Relaxed structures: Fm-3m NbN(100) on Fm-3m Au(100)

8 cells of NbN(100) on 9 of Au(100), with [010] along [011]; the film is strained by −1.0% and −1.0% in the plane and +0.6% along its normal. The learned potential PET-MAD placed the film on the substrate, for up to three pairs of terminations. DFT then relaxed up to 6 Å on each side of the interface, with the rest of the substrate held and the rest of the film rigid, and the same atoms of each slab alone.

The interface (54 Au, 48 N and 48 Nb atoms), relaxed in r2SCAN+rVV10:
150
Lattice="8.722 0 0 0 8.722 0 0 0 38.4" pbc="T T F"
Au 1.456 1.448 7.156
Au 4.364 1.448 7.156
Au 7.271 1.448 7.156
Au 1.456 4.355 7.156
Au 4.364 4.355 7.156
Au 7.271 4.355 7.156
Au 1.456 7.262 7.156
Au 4.364 7.262 7.156
Au 7.271 7.262 7.156
Au 0.001 2.9 9.193
Au 2.908 2.9 9.193
Au 5.816 2.9 9.193
Au 0.001 5.807 9.193
Au 2.908 5.807 9.193
Au 5.816 5.807 9.193
Au 0.001 8.715 9.193
Au 2.908 8.715 9.193
Au 5.816 8.715 9.193
Au 1.46 1.457 11.261
Au 4.368 1.457 11.261
Au 7.275 1.457 11.261
Au 1.46 4.364 11.261
Au 4.368 4.364 11.261
Au 7.275 4.364 11.261
Au 1.46 7.271 11.261
Au 4.368 7.271 11.261
Au 7.275 7.271 11.261
Au 0.007 2.912 13.288
Au 2.92 2.922 13.287
Au 5.816 2.902 13.287
Au 0.018 5.829 13.288
Au 2.929 5.83 13.304
Au 5.816 5.827 13.3
Au 2.921 8.719 13.3
Au 5.808 8.716 13.304
Au 8.718 8.717 13.288
Au 7.255 1.44 15.312
Au 1.45 1.469 15.291
Au 4.345 1.484 15.346
Au 4.392 4.341 15.345
Au 1.482 4.386 15.313
Au 7.287 4.356 15.291
Au 7.293 7.249 15.348
Au 1.444 7.299 15.348
Au 4.368 7.275 15.368
Au 0.007 2.913 17.279
Au 2.949 5.853 17.329
Au 5.788 8.695 17.33
Au 8.67 0 17.431
Au 2.829 0.11 17.386
Au 5.909 5.718 17.385
Au 0.066 5.826 17.432
Au 5.816 2.845 17.455
Au 2.921 2.982 17.454
Nb 1.142 1.782 19.515
Nb 7.598 4.045 19.517
N 3.276 6.247 19.775
N 5.463 8.307 19.776
Nb 1.167 6.103 20.041
Nb 7.572 8.45 20.042
Nb 5.519 1.738 20.08
N 7.726 1.875 20.103
N 1.013 3.956 20.102
Nb 3.216 4.095 20.079
Nb 5.387 6.168 20.058
Nb 3.352 8.385 20.059
N 3.265 1.82 20.196
N 5.474 4.013 20.196
N 7.62 6.142 20.195
N 1.119 8.413 20.196
N 1.135 1.876 22.034
N 7.607 3.956 22.036
Nb 3.29 6.149 22.061
Nb 5.448 8.407 22.061
N 5.486 1.877 22.236
N 3.256 3.954 22.236
N 1.105 6.22 22.182
N 5.48 6.25 22.241
N 3.256 8.302 22.241
N 7.634 8.33 22.182
Nb 3.267 1.748 22.312
Nb 7.727 1.831 22.291
Nb 1.016 3.999 22.29
Nb 5.476 4.085 22.313
Nb 7.649 6.08 22.309
Nb 1.088 8.479 22.311
Nb 1.028 1.739 24.299
Nb 7.717 4.096 24.303
N 3.186 6.298 24.324
N 5.549 8.254 24.323
Nb 1.02 6.109 24.433
Nb 7.711 8.442 24.431
Nb 5.347 1.683 24.469
N 7.561 1.92 24.506
N 3.17 1.96 24.509
N 1.187 3.916 24.506
N 5.577 3.871 24.508
Nb 3.403 4.148 24.468
Nb 5.337 6.067 24.491
N 7.54 6.266 24.508
N 1.192 8.293 24.509
Nb 3.401 8.481 24.491
N 1.1 1.826 26.631
Nb 3.28 1.826 26.631
N 5.461 1.826 26.631
Nb 7.641 1.826 26.631
Nb 1.1 4.007 26.631
N 3.28 4.007 26.631
Nb 5.461 4.007 26.631
N 7.641 4.007 26.631
N 1.1 6.187 26.631
Nb 3.28 6.187 26.631
N 5.461 6.187 26.631
Nb 7.641 6.187 26.631
Nb 1.1 8.368 26.631
N 3.28 8.368 26.631
Nb 5.461 8.368 26.631
N 7.641 8.368 26.631
N 3.283 1.827 28.8
N 7.644 1.827 28.8
N 1.103 4.007 28.8
N 5.464 4.007 28.8
N 3.283 6.188 28.8
N 7.644 6.188 28.8
N 1.103 8.368 28.8
N 5.464 8.368 28.8
Nb 1.104 1.828 29.001
Nb 5.465 1.828 29.001
Nb 3.285 4.009 29.001
Nb 7.646 4.009 29.001
Nb 1.104 6.189 29.001
Nb 5.465 6.189 29.001
Nb 3.285 8.37 29.001
Nb 7.646 8.37 29.001
Nb 3.29 1.827 30.927
Nb 7.651 1.827 30.927
Nb 1.11 4.007 30.927
Nb 5.471 4.007 30.927
Nb 3.29 6.188 30.927
Nb 7.651 6.188 30.927
Nb 1.11 8.368 30.927
Nb 5.471 8.368 30.927
N 1.111 1.827 31.211
N 5.471 1.827 31.211
N 3.291 4.008 31.211
N 7.652 4.008 31.211
N 1.111 6.188 31.211
N 5.471 6.188 31.211
N 3.291 8.369 31.211
N 7.652 8.369 31.211

The strained slab of Fm-3m NbN(100) alone (48 N and 48 Nb atoms), relaxed in r2SCAN+rVV10:
96
Lattice="8.722 0 0 0 8.722 0 0 0 25.6" pbc="T T F"
N 3.269 1.807 7.071
N 7.63 1.807 7.071
N 1.08 3.975 7.072
N 5.441 3.975 7.072
N 3.269 6.168 7.071
N 7.63 6.168 7.071
N 1.08 8.336 7.072
N 5.441 8.336 7.072
Nb 1.097 1.784 7.438
Nb 5.458 1.785 7.438
Nb 3.252 3.999 7.441
Nb 7.612 3.999 7.441
Nb 1.097 6.146 7.438
Nb 5.458 6.146 7.438
Nb 3.251 8.36 7.441
Nb 7.612 8.36 7.441
Nb 3.212 1.724 9.39
Nb 7.573 1.724 9.39
Nb 1.152 4.048 9.392
Nb 5.513 4.048 9.392
Nb 3.212 6.085 9.39
Nb 7.572 6.085 9.39
Nb 1.152 8.409 9.391
Nb 5.513 8.409 9.391
N 1.034 1.865 9.534
N 5.395 1.865 9.534
N 3.33 3.907 9.535
N 7.691 3.907 9.535
N 1.034 6.227 9.534
N 5.395 6.227 9.534
N 3.331 8.268 9.535
N 7.692 8.268 9.535
N 3.174 1.705 11.64
N 7.535 1.705 11.639
N 1.187 4.077 11.641
N 5.548 4.078 11.641
N 3.178 6.066 11.64
N 7.539 6.066 11.639
N 1.183 8.438 11.642
N 5.544 8.439 11.641
Nb 0.983 1.909 11.773
Nb 5.345 1.909 11.772
Nb 3.378 3.875 11.766
Nb 7.738 3.875 11.766
Nb 0.987 6.267 11.773
Nb 5.348 6.268 11.773
Nb 3.374 8.238 11.766
Nb 7.734 8.238 11.766
N 1.098 1.793 13.898
Nb 3.278 1.793 13.898
N 5.459 1.793 13.898
Nb 7.639 1.793 13.898
Nb 1.098 3.973 13.898
N 3.278 3.973 13.898
Nb 5.459 3.973 13.898
N 7.639 3.973 13.898
N 1.098 6.154 13.898
Nb 3.278 6.154 13.898
N 5.459 6.154 13.898
Nb 7.639 6.154 13.898
Nb 1.098 8.334 13.898
N 3.278 8.334 13.898
Nb 5.459 8.334 13.898
N 7.639 8.334 13.898
N 3.281 1.793 16.067
N 7.642 1.793 16.067
N 1.101 3.974 16.067
N 5.462 3.974 16.067
N 3.281 6.154 16.067
N 7.642 6.154 16.067
N 1.101 8.335 16.067
N 5.462 8.335 16.067
Nb 1.102 1.794 16.268
Nb 5.463 1.794 16.268
Nb 3.283 3.975 16.268
Nb 7.644 3.975 16.268
Nb 1.102 6.155 16.268
Nb 5.463 6.155 16.268
Nb 3.283 8.336 16.268
Nb 7.644 8.336 16.268
Nb 3.288 1.793 18.195
Nb 7.649 1.793 18.195
Nb 1.108 3.973 18.195
Nb 5.469 3.973 18.195
Nb 3.288 6.154 18.195
Nb 7.649 6.154 18.195
Nb 1.108 8.335 18.195
Nb 5.469 8.335 18.195
N 1.108 1.794 18.478
N 5.469 1.794 18.478
N 3.289 3.974 18.478
N 7.65 3.974 18.478
N 1.108 6.155 18.478
N 5.469 6.155 18.478
N 3.289 8.335 18.478
N 7.65 8.335 18.478
